Relaxed point defects in C2ON2 (P63/m)

Each is one defect in a periodic cell, named by the atoms that it adds and removes. Nearby atoms may have rearranged, and its site needn't be the most stable one. Unless it was free, the lattice is the bulk crystal's, which may come from another functional.

O in place of one C atom (C35N36O19, charge -2), loosely relaxed in r2SCAN+rVV10:
90
Lattice="9.0531 0 -5.3424 -4.5266 7.8403 -5.3424 4.5266 7.8403 5.3424" pbc="T T T"
N 5.381 6.173 -9.39
N 2.89 8.045 -9.449
N 5.674 9.196 -9.159
O 6.457 4.613 -6.849
C 5.616 3.72 -6.744
N 3.817 5.245 -6.667
N 3.524 6.337 -6.658
C 7.578 10.777 -6.689
O 0.846 7.797 -6.649
N 7.195 8.451 -6.607
C 0.506 8.988 -6.629
N 2.715 9.772 -6.567
O 6.381 11.066 -6.606
N 6.45 7.606 -6.517
N 3.782 9.415 -6.47
O 7.985 3.488 -4.607
C 9.249 3.597 -4.137
C -1.322 5.493 -4.063
N -2.588 5.849 -4.055
C 9.676 6.13 -4.054
N 9.884 2.438 -4.002
C 0.381 3.778 -4.039
O 2.663 4.399 -3.998
C 1.482 4.743 -4.012
C 10.13 4.74 -4.034
C 1.028 6.126 -4.006
N 4.868 6.5 -3.972
C -0.356 6.583 -4.029
C 8.375 6.843 -4.01
N 1.927 7.091 -3.977
O -0.685 7.773 -4.02
O 8.391 8.106 -4.039
N 5.735 9.543 -3.951
N 5.408 10.627 -3.964
C 5.021 11.886 -3.981
C 3.59 12.118 -3.97
O 7.272 12.61 -4.023
C 6.069 12.903 -4.01
C 3.234 13.535 -3.983
C 5.565 14.269 -4.012
N 6.488 15.224 -4.048
C 7.237 6.036 -3.911
N 6.03 6.359 -3.947
N 2.617 7.989 -3.947
O 2.753 11.209 -3.946
O 7.135 2.635 -3.773
N 6.475 7.655 -1.452
O 1.92 3.213 -1.382
O 0.784 7.812 -1.41
N 7.216 8.511 -1.396
C 0.425 8.991 -1.399
C -0.966 9.417 -1.368
N 3.735 9.511 -1.377
N 2.641 9.799 -1.397
N 11.727 9.791 -1.434
C 1.364 10.111 -1.413
C 10.462 10.139 -1.378
C 1.029 11.529 -1.399
C -0.406 11.772 -1.407
O 1.875 12.431 -1.378
N -0.776 13.035 -1.404
N 2.73 0.632 -1.313
C 3.637 1.578 -1.294
C 5.962 2.26 -1.257
C 3.123 2.943 -1.325
C 5.632 3.681 -1.256
C 4.188 3.931 -1.296
N 3.811 5.19 -1.311
N 3.504 6.278 -1.338
O 9.845 7.851 -1.329
C 9.509 9.038 -1.344
C 8.117 9.47 -1.342
C 7.635 10.836 -1.324
O 6.431 11.135 -1.329
C 8.705 11.821 -1.327
O 6.469 4.579 -1.19
O 2.608 11.032 1.235
N 6.477 5.965 1.346
N 5.36 6.152 1.335
C 8.699 6.819 1.349
N 1.643 6.969 1.28
N 2.484 7.732 1.27
N 5.531 9.254 1.269
N 5.246 10.349 1.286
C 3.481 11.906 1.271
O 2.311 4.506 1.401
O 8.309 7.995 1.35
N 3.451 6.285 3.942
N 3.748 9.442 3.852
N 6.451 7.676 4.017

O in place of one C atom (C35N36O19, charge +1, atomic moments summing to 0.8 μB), loosely relaxed in r2SCAN+rVV10:
90
Lattice="9.0531 0 -5.3424 -4.5266 7.8403 -5.3424 4.5266 7.8403 5.3424" pbc="T T T"
N 5.294 6.134 -9.318
N 2.653 8.013 -9.347
N 5.528 9.371 -9.341
O 6.367 11.101 -6.772
N 3.767 5.228 -6.659
N 3.451 6.312 -6.679
N 6.369 7.677 -6.671
O 0.763 7.812 -6.676
N 7.157 8.49 -6.677
C 0.414 8.993 -6.691
N 3.724 9.481 -6.661
N 2.636 9.785 -6.694
C 7.57 10.811 -6.716
C 5.56 3.696 -6.6
O 6.425 4.581 -6.527
O 2.621 11.1 -4.056
N 9.77 2.63 -4.004
O 7.224 3.21 -4.011
C 0.396 3.898 -3.984
C 9.541 3.914 -4.01
O 8.169 4.235 -3.976
O 2.662 4.615 -3.987
C 1.458 4.896 -3.988
C -1.382 5.554 -3.977
C 7.758 5.577 -4.005
N 6.464 5.746 -4.007
N -2.662 5.857 -3.977
N 5.369 6.044 -4.016
C 0.952 6.264 -3.987
C 10.085 6.28 -4.011
C -0.448 6.674 -3.988
C 8.698 6.694 -4.009
N 1.861 7.215 -3.987
O 8.263 7.841 -4.012
O -0.807 7.857 -3.993
N 2.665 8.011 -3.984
N 5.579 9.357 -4.022
N 5.276 10.446 -4.025
C 4.917 11.712 -4.027
C 3.484 11.983 -4.039
O 7.194 12.394 -4.021
C 5.997 12.695 -4.02
C 3.162 13.407 -4.033
C 5.507 14.07 -4.02
N 6.416 15.018 -4.012
O 6.416 4.581 -1.48
C 5.886 2.269 -1.384
C 5.561 3.687 -1.405
C 4.129 3.953 -1.351
N 6.354 7.691 -1.362
O 9.803 7.815 -1.407
N 7.151 8.494 -1.352
C -0.421 11.806 -1.352
N 2.633 0.642 -1.33
C 3.549 1.59 -1.332
C 3.058 2.959 -1.309
N 3.765 5.219 -1.35
N 3.458 6.307 -1.344
O 0.757 7.827 -1.262
C 0.41 9.014 -1.31
C 9.457 9 -1.347
C -0.986 9.441 -1.335
C 8.068 9.437 -1.341
N 3.729 9.545 -1.349
N 2.631 9.814 -1.34
N 11.68 9.789 -1.318
C 1.35 10.124 -1.335
C 10.403 10.112 -1.285
C 7.58 10.814 -1.327
O 6.384 11.112 -1.333
C 1.017 11.544 -1.339
C 8.658 11.801 -1.304
O 1.865 12.438 -1.335
N -0.783 13.07 -1.342
O 1.858 3.259 -1.248
O 2.72 4.58 1.319
C 1.543 4.924 1.328
N 6.414 5.891 1.313
N 5.319 6.177 1.317
C 8.641 6.671 1.319
N 1.946 7.238 1.329
O 8.303 7.858 1.318
N 2.748 8.03 1.33
N 5.616 9.392 1.346
N 5.301 10.478 1.352
O 2.636 11.077 1.383
C 3.485 11.976 1.367
N 3.457 6.324 4.014
N 6.368 7.675 4.009
N 3.719 9.497 3.993

O in place of one C atom (C35N36O19, charge -1, atomic moments summing to 0.8 μB), loosely relaxed in r2SCAN+rVV10:
90
Lattice="9.0531 0 -5.3424 -4.5266 7.8403 -5.3424 4.5266 7.8403 5.3424" pbc="T T T"
N 5.347 6.176 -9.383
N 2.81 7.953 -9.365
N 5.619 9.372 -9.197
O 6.437 4.617 -6.807
C 5.594 3.723 -6.729
N 3.789 5.233 -6.658
O 0.79 7.785 -6.674
N 7.178 8.455 -6.664
C 0.444 8.972 -6.663
C 7.582 10.779 -6.701
N 3.49 6.324 -6.643
N 6.411 7.626 -6.603
N 3.75 9.461 -6.588
N 2.661 9.758 -6.624
O 6.385 11.071 -6.64
O 7.975 3.917 -4.481
C 9.299 3.819 -4.102
C -1.357 5.497 -4.054
N 9.761 2.598 -3.988
C 0.368 3.789 -4.032
O 2.652 4.427 -3.998
C 1.465 4.755 -4.014
N -2.624 5.848 -4.047
C 0.995 6.135 -4.018
N 5.036 6.286 -3.951
C 9.84 6.279 -4.035
C -0.39 6.588 -4.034
C 8.525 6.956 -3.98
N 1.91 7.082 -4.001
O -0.724 7.777 -4.034
N 2.666 7.923 -3.985
O 8.472 8.211 -4.021
N 5.694 9.398 -3.976
N 5.37 10.482 -3.987
O 2.717 11.101 -3.991
C 4.996 11.745 -3.998
C 3.564 11.999 -3.999
O 7.256 12.457 -4.02
C 6.054 12.744 -4.01
C 3.232 13.421 -4.009
C 5.555 14.115 -4.008
N 6.481 15.052 -4.014
O 7.204 2.891 -3.945
N 6.202 6.28 -3.906
C 7.43 6.104 -3.814
N 6.46 7.658 -1.364
O 0.774 7.809 -1.414
C 0.42 8.99 -1.401
C -0.974 9.412 -1.389
N 3.733 9.507 -1.368
N 2.639 9.792 -1.386
N 11.728 9.824 -1.387
C 1.362 10.105 -1.403
C 10.455 10.143 -1.374
C 1.026 11.522 -1.393
C -0.408 11.779 -1.399
O 1.875 12.421 -1.383
N -0.774 13.043 -1.392
N 2.662 0.625 -1.329
C 3.578 1.565 -1.317
C 5.91 2.241 -1.306
C 3.077 2.937 -1.325
O 1.876 3.221 -1.349
C 5.58 3.664 -1.302
C 4.142 3.929 -1.309
O 6.429 4.554 -1.264
N 3.769 5.191 -1.321
N 3.476 6.282 -1.341
O 9.865 7.849 -1.29
N 7.217 8.499 -1.334
C 9.515 9.033 -1.325
C 8.121 9.454 -1.309
C 7.62 10.817 -1.32
O 6.415 11.102 -1.328
C 8.683 11.812 -1.326
C 1.225 4.888 1.304
N 6.477 5.872 1.324
N 5.367 6.092 1.318
C 8.691 6.704 1.34
N 1.805 7.117 1.298
N 2.655 7.868 1.287
N 5.553 9.274 1.301
N 5.245 10.363 1.304
O 2.595 11.035 1.261
C 3.466 11.91 1.284
O 2.436 4.587 1.367
O 8.329 7.885 1.351
N 3.765 9.523 3.947
N 3.456 6.294 3.955
N 6.376 7.677 4.003

O in place of one N atom (C36N35O19, charge +1), relaxed in r2SCAN+rVV10:
90
Lattice="9.0531 0 -5.3424 -4.5266 7.8403 -5.3424 4.5266 7.8403 5.3424" pbc="T T T"
N 5.299 6.135 -9.332
N 2.674 7.999 -9.344
O 6.398 11.107 -6.818
C 5.559 3.695 -6.659
N 3.765 5.222 -6.676
N 3.458 6.31 -6.678
N 6.383 7.69 -6.702
O 0.757 7.807 -6.67
N 7.175 8.499 -6.698
C 0.417 8.991 -6.672
N 3.736 9.519 -6.704
N 2.637 9.79 -6.688
C 7.599 10.816 -6.732
O 6.422 4.581 -6.618
N 9.845 2.641 -4.009
O 7.147 3.224 -4.008
C 9.49 3.819 -4.002
C 0.398 3.893 -3.989
C 7.958 4.123 -4.007
O 2.659 4.618 -3.979
C 1.454 4.896 -3.99
C 7.691 5.529 -4.007
C -1.378 5.551 -3.994
N -2.659 5.854 -3.992
N 6.404 5.863 -4.008
N 5.323 6.18 -4.007
C 10.036 6.24 -4.003
C 0.943 6.263 -3.996
C 8.634 6.641 -4.01
C -0.453 6.675 -3.999
N 1.849 7.219 -3.996
O 8.274 7.814 -4.018
O -0.818 7.859 -4.002
N 2.647 8.019 -3.995
O -3.398 9.365 -4.02
N 5.588 9.364 -4.028
N 5.278 10.452 -4.028
O 2.624 11.092 -4.023
C 4.915 11.717 -4.026
C 3.481 11.981 -4.019
O 7.189 12.406 -4.036
C 5.991 12.704 -4.024
C 3.164 13.406 -4.013
C 5.503 14.079 -4.013
N 6.415 15.025 -4.008
C 5.574 3.689 -1.355
O 6.431 4.578 -1.405
O 9.808 7.808 -1.389
C 9.46 8.994 -1.358
N 2.632 0.652 -1.324
C 3.552 1.596 -1.317
C 5.887 2.265 -1.338
C 3.066 2.967 -1.278
C 4.14 3.952 -1.321
N 3.78 5.219 -1.33
N 3.479 6.309 -1.335
N 6.361 7.684 -1.34
O 0.773 7.82 -1.282
N 7.155 8.49 -1.341
C 0.431 9.008 -1.314
C -0.963 9.445 -1.344
C 8.072 9.434 -1.345
N 3.744 9.528 -1.343
N 2.648 9.806 -1.334
N 11.679 9.796 -1.334
C 1.369 10.121 -1.328
C 10.402 10.109 -1.337
C 7.579 10.809 -1.338
O 6.382 11.104 -1.332
C 1.052 11.546 -1.328
C -0.386 11.803 -1.345
C 8.655 11.796 -1.334
O 1.902 12.438 -1.32
N -0.749 13.068 -1.334
O 1.866 3.266 -1.201
O 2.715 4.628 1.332
C 1.539 4.921 1.336
N 6.416 5.885 1.336
N 5.319 6.163 1.34
C 8.636 6.678 1.332
N 1.885 7.217 1.343
O 8.294 7.864 1.334
N 2.666 8.028 1.345
C 3.487 11.973 1.35
N 5.609 9.383 1.351
N 5.305 10.472 1.352
O 2.644 11.071 1.353
N 3.48 6.319 4.018
N 6.369 7.684 4.007
N 3.726 9.528 4.02

O in place of one N atom (C36N35O19, charge -1), loosely relaxed in r2SCAN+rVV10:
90
Lattice="9.0531 0 -5.3424 -4.5266 7.8403 -5.3424 4.5266 7.8403 5.3424" pbc="T T T"
O 4.917 9.321 -9.376
N 5.329 6.377 -9.324
N 6.332 7.755 -6.765
C 5.588 3.677 -6.674
O 6.431 4.577 -6.704
N 3.778 5.184 -6.674
N 3.464 6.27 -6.676
O 0.732 7.861 -6.654
N 7.123 8.562 -6.732
C 0.407 9.055 -6.672
N 3.737 9.517 -6.686
N 2.646 9.809 -6.697
C 7.567 10.875 -6.629
O 6.378 11.185 -6.561
O 2.613 4.542 -4.068
N 6.965 0.267 -3.954
O 7.294 3.182 -4.016
C 9.625 3.75 -4.02
C 0.327 3.895 -4.037
C 8.198 4.028 -4.023
C 1.422 4.86 -4.045
C 7.837 5.483 -4.025
C -1.396 5.611 -4.005
N 6.558 5.75 -4.026
N 5.422 5.827 -4.025
N -2.665 5.973 -3.993
C 0.957 6.24 -4.025
C 10.124 6.183 -4.025
C 8.736 6.613 -4.026
C -0.428 6.706 -4.011
N 1.892 7.163 -4.026
O 8.366 7.798 -4.021
O -0.744 7.896 -4.004
N 2.71 7.946 -4.024
N 5.594 9.34 -4.015
N 5.272 10.425 -3.995
O 2.609 11.017 -4.002
C 4.89 11.683 -3.976
C 3.451 11.922 -3.989
O 7.151 12.426 -3.953
C 5.945 12.694 -3.963
C 3.106 13.334 -3.983
C 5.426 14.048 -3.963
N 6.298 15.037 -3.958
C 5.897 2.306 -1.364
C 3.081 3.048 -1.384
O 1.893 3.363 -1.449
C 4.172 4.021 -1.38
N 3.824 5.286 -1.384
N 3.497 6.369 -1.383
N 6.403 7.661 -1.384
O 0.726 7.869 -1.38
N 7.206 8.457 -1.358
C 0.379 9.053 -1.353
N 2.618 0.742 -1.262
C 3.55 1.669 -1.32
C 5.6 3.731 -1.349
O 6.472 4.606 -1.31
O 9.857 7.793 -1.294
C 9.511 8.978 -1.311
C 8.116 9.407 -1.332
C -1.007 9.499 -1.346
N 3.696 9.541 -1.347
N 2.602 9.832 -1.339
N 11.723 9.794 -1.323
C 10.439 10.098 -1.309
C 1.331 10.161 -1.331
C 7.607 10.772 -1.331
O 6.404 11.056 -1.338
C 1.024 11.585 -1.319
C 8.675 11.763 -1.327
C -0.404 11.857 -1.291
O 1.889 12.469 -1.331
N -0.753 13.124 -1.275
N 1.128 2.496 1.323
O 2.808 4.605 1.333
C 1.58 4.796 1.326
N 1.953 7.15 1.325
N 2.717 7.989 1.332
N 5.508 9.378 1.307
N 5.196 10.466 1.306
O 2.554 11.147 1.324
C 3.423 12.026 1.323
N 6.359 5.822 1.359
N 5.287 6.183 1.36
C 8.557 6.62 1.366
O 8.196 7.801 1.358
N 3.768 9.533 4
N 3.478 6.376 4.078
N 6.343 7.786 4.128

N in place of one C atom (C35N37O18, charge -1), loosely relaxed in r2SCAN+rVV10:
90
Lattice="9.0531 0 -5.3424 -4.5266 7.8403 -5.3424 4.5266 7.8403 5.3424" pbc="T T T"
N 5.213 6.22 -9.343
N 2.642 8.058 -9.327
N 5.55 9.285 -9.314
O 6.413 4.587 -6.78
C 5.584 3.682 -6.709
N 3.747 5.169 -6.694
N 3.419 6.253 -6.698
O 0.77 7.868 -6.704
C 0.434 9.059 -6.717
N 3.752 9.543 -6.68
N 2.66 9.834 -6.697
N 6.412 7.617 -6.559
N 7.207 8.418 -6.57
C 7.621 10.741 -6.595
O 6.423 11.035 -6.577
O 2.536 4.609 -4.056
N 4.909 6.595 -4.068
N 9.946 2.576 -3.979
O 7.378 3.309 -4.016
C 9.669 3.848 -3.988
C 0.273 3.904 -4.044
C 8.219 4.227 -4.01
C 1.338 4.901 -4.047
N 5.197 5.528 -3.957
N 7.891 5.527 -4.02
C -1.478 5.587 -4.029
N -2.751 5.915 -4.013
C 0.85 6.27 -4.045
C 8.8 6.51 -4.005
C -0.54 6.701 -4.029
N 1.744 7.234 -4.046
O 8.488 7.716 -4.002
O -0.878 7.889 -4.023
N 2.477 8.094 -4.047
N 5.738 9.458 -3.987
N 5.328 10.511 -3.984
O 2.648 11.109 -3.983
C 4.924 11.764 -3.98
C 3.491 12.01 -3.983
O 7.185 12.478 -3.983
C 5.983 12.765 -3.983
C 3.151 13.428 -3.983
C 5.479 14.129 -3.985
N 6.385 15.084 -3.986
N 2.657 0.705 -1.369
C 3.569 1.65 -1.384
C 5.911 2.32 -1.373
C 3.078 3.024 -1.399
O 1.88 3.318 -1.422
C 4.151 4.009 -1.375
N 6.438 7.625 -1.448
O 0.812 7.78 -1.385
N 7.239 8.421 -1.413
C 8.14 9.382 -1.374
N 3.761 9.479 -1.379
N 2.668 9.77 -1.358
C 5.587 3.744 -1.325
N 3.785 5.269 -1.328
N 3.471 6.355 -1.292
O 9.902 7.795 -1.266
C 0.455 8.958 -1.319
C 9.538 8.972 -1.322
C -0.936 9.373 -1.251
N 11.738 9.81 -1.308
C 1.392 10.081 -1.329
C 10.457 10.106 -1.319
C 7.622 10.741 -1.348
O 6.416 11.019 -1.341
C 1.06 11.499 -1.315
C -0.372 11.745 -1.272
C 8.666 11.757 -1.341
O 1.904 12.402 -1.342
N -0.743 13.006 -1.298
O 6.441 4.624 -1.23
C 8.611 6.706 1.347
O 8.252 7.889 1.332
N 5.513 9.405 1.293
N 5.175 10.484 1.296
O 2.514 11.112 1.3
C 3.365 12.004 1.305
O 2.911 4.478 1.362
C 1.706 4.793 1.355
N 6.401 5.906 1.355
C 1.204 6.152 1.354
N 5.314 6.218 1.352
N 2.062 7.13 1.367
N 2.745 8.04 1.378
N 3.478 6.254 4.022
N 6.397 7.731 3.994
N 3.783 9.543 4.038

N in place of one O atom (C36N37O17, charge +1), loosely relaxed in r2SCAN+rVV10:
90
Lattice="9.0531 0 -5.3424 -4.5266 7.8403 -5.3424 4.5266 7.8403 5.3424" pbc="T T T"
N 2.729 7.945 -9.361
N 5.331 6.154 -9.331
N 3.711 9.579 -6.775
C 5.511 3.745 -6.674
N 3.715 5.259 -6.689
N 3.428 6.352 -6.679
N 6.382 7.699 -6.666
O 0.758 7.832 -6.686
N 7.185 8.496 -6.661
C 0.394 9.009 -6.686
N 2.61 9.83 -6.718
C 7.61 10.812 -6.668
O 6.41 11.107 -6.689
O 6.368 4.633 -6.646
O 2.62 11.101 -4.057
N 9.959 2.583 -4.001
N 7.311 3.075 -4.011
C 9.544 3.834 -3.998
C 0.415 3.885 -3.996
C 8.094 4.063 -4.005
O 2.684 4.586 -4.006
C 1.482 4.877 -4.004
C 7.703 5.47 -4.003
C -1.347 5.564 -3.984
N 6.418 5.773 -4.002
N -2.626 5.877 -3.986
N 5.344 6.126 -3.998
C 0.99 6.248 -4.001
C 10.026 6.224 -3.994
C 8.626 6.601 -3.999
C -0.403 6.677 -3.992
N 1.9 7.2 -4.002
O 8.215 7.763 -4.003
O -0.748 7.863 -3.993
N 2.688 8.012 -4.004
N -3.279 9.345 -4.007
N 5.58 9.366 -4.04
N 5.269 10.452 -4.038
C 4.908 11.719 -4.035
C 3.477 11.991 -4.043
O 7.18 12.406 -4.018
C 5.982 12.705 -4.023
C 3.159 13.413 -4.033
C 5.5 14.082 -4.025
N 6.429 15.013 -4.022
C 5.858 2.296 -1.356
O 6.384 4.614 -1.368
N 6.336 7.699 -1.353
O 9.791 7.855 -1.369
N 7.124 8.509 -1.356
C 8.036 9.461 -1.36
C 7.542 10.835 -1.358
O 6.343 11.125 -1.354
C 8.607 11.833 -1.357
N 2.618 0.644 -1.347
C 3.529 1.597 -1.337
C 3.034 2.967 -1.325
O 1.835 3.261 -1.311
C 5.531 3.723 -1.344
C 4.098 3.967 -1.325
N 3.729 5.232 -1.328
N 3.434 6.323 -1.325
O 0.784 7.818 -1.287
C 0.441 9.005 -1.307
C 9.425 9.033 -1.35
C -0.951 9.44 -1.312
N 3.754 9.51 -1.344
N 2.661 9.797 -1.334
N 11.642 9.845 -1.3
C 1.383 10.117 -1.324
C 10.364 10.157 -1.32
C 1.065 11.541 -1.325
C -0.371 11.8 -1.321
O 1.919 12.432 -1.329
N -0.736 13.064 -1.326
N -0.84 1.74 -1.245
O 2.71 4.612 1.341
C 1.505 4.877 1.346
N 6.409 5.895 1.321
N 5.315 6.179 1.332
C 8.636 6.68 1.312
O 8.296 7.867 1.312
N 5.301 10.459 1.349
N 1.858 7.205 1.356
N 2.64 8.02 1.363
N 5.595 9.366 1.351
O 2.656 11.089 1.391
C 3.508 11.985 1.365
N 3.479 6.311 4.009
N 6.355 7.676 3.985

N in place of one O atom (C36N37O17, charge -1), loosely relaxed in r2SCAN+rVV10:
90
Lattice="9.0531 0 -5.3424 -4.5266 7.8403 -5.3424 4.5266 7.8403 5.3424" pbc="T T T"
N 5.281 6.22 -9.391
N 5.534 9.392 -9.377
N 2.66 8.052 -9.331
O 6.447 4.591 -6.91
C 5.601 3.708 -6.782
O 0.764 7.855 -6.681
N 7.128 8.461 -6.651
C 0.432 9.047 -6.669
N 3.746 9.53 -6.672
C 7.542 10.782 -6.668
N 3.811 5.225 -6.635
N 3.517 6.317 -6.581
N 6.332 7.659 -6.631
N 2.653 9.819 -6.638
O 6.344 11.079 -6.638
C 0.338 3.903 -4.056
C -1.409 5.591 -4.078
N -2.682 5.92 -4.065
N 9.774 2.655 -4.022
N 6.965 3.535 -3.996
C 9.432 3.917 -4.013
C 8.051 4.313 -4.004
N 5.897 4.392 -3.992
O 2.611 4.597 -4.022
C 1.416 4.889 -4.035
N 6.281 5.65 -3.99
C 7.647 5.655 -3.995
C 0.924 6.264 -4.036
C 9.987 6.278 -4.005
C -0.463 6.7 -4.048
C 8.57 6.75 -3.999
N 1.846 7.201 -4.019
O -0.808 7.886 -4.036
N 2.671 7.975 -4.006
O 8.307 7.964 -3.999
N 5.614 9.373 -3.983
N 5.329 10.467 -3.969
C 4.963 11.733 -3.957
O 7.227 12.441 -4.001
C 6.025 12.728 -3.978
C 5.524 14.097 -3.972
N 6.425 15.055 -3.982
O 2.685 11.08 -3.918
C 3.528 11.982 -3.934
C 3.196 13.401 -3.932
N 2.653 0.718 -1.353
C 3.09 3.037 -1.357
O 1.892 3.331 -1.403
N 3.83 5.278 -1.359
N 3.55 6.372 -1.409
N 6.407 7.693 -1.371
O 0.735 7.806 -1.38
C 0.377 8.987 -1.355
N 2.595 9.798 -1.35
N 11.725 9.818 -1.374
C 1.317 10.106 -1.352
C 10.449 10.124 -1.381
C 8.694 11.804 -1.353
O 1.838 12.425 -1.353
C 3.572 1.656 -1.343
C 5.907 2.306 -1.275
C 4.17 4.01 -1.303
O 9.858 7.826 -1.283
N 7.205 8.494 -1.348
C 9.51 9.011 -1.324
C -1.013 9.415 -1.334
C 8.121 9.444 -1.328
N 3.694 9.532 -1.348
C 7.628 10.813 -1.329
O 6.424 11.1 -1.322
C 0.991 11.526 -1.35
C -0.443 11.777 -1.347
N -0.806 13.04 -1.347
C 5.599 3.733 -1.213
O 6.459 4.601 -1.077
O 2.579 11.115 1.231
O 2.658 4.625 1.332
C 1.447 4.902 1.332
N 1.859 7.205 1.336
N 2.657 8.012 1.338
N 5.558 9.398 1.295
N 5.231 10.48 1.29
C 3.432 12.006 1.258
N 6.445 5.877 1.399
N 5.356 6.178 1.386
C 8.654 6.68 1.377
O 8.297 7.861 1.358
N 3.435 6.295 3.998
N 6.39 7.747 3.986
N 3.772 9.55 3.983
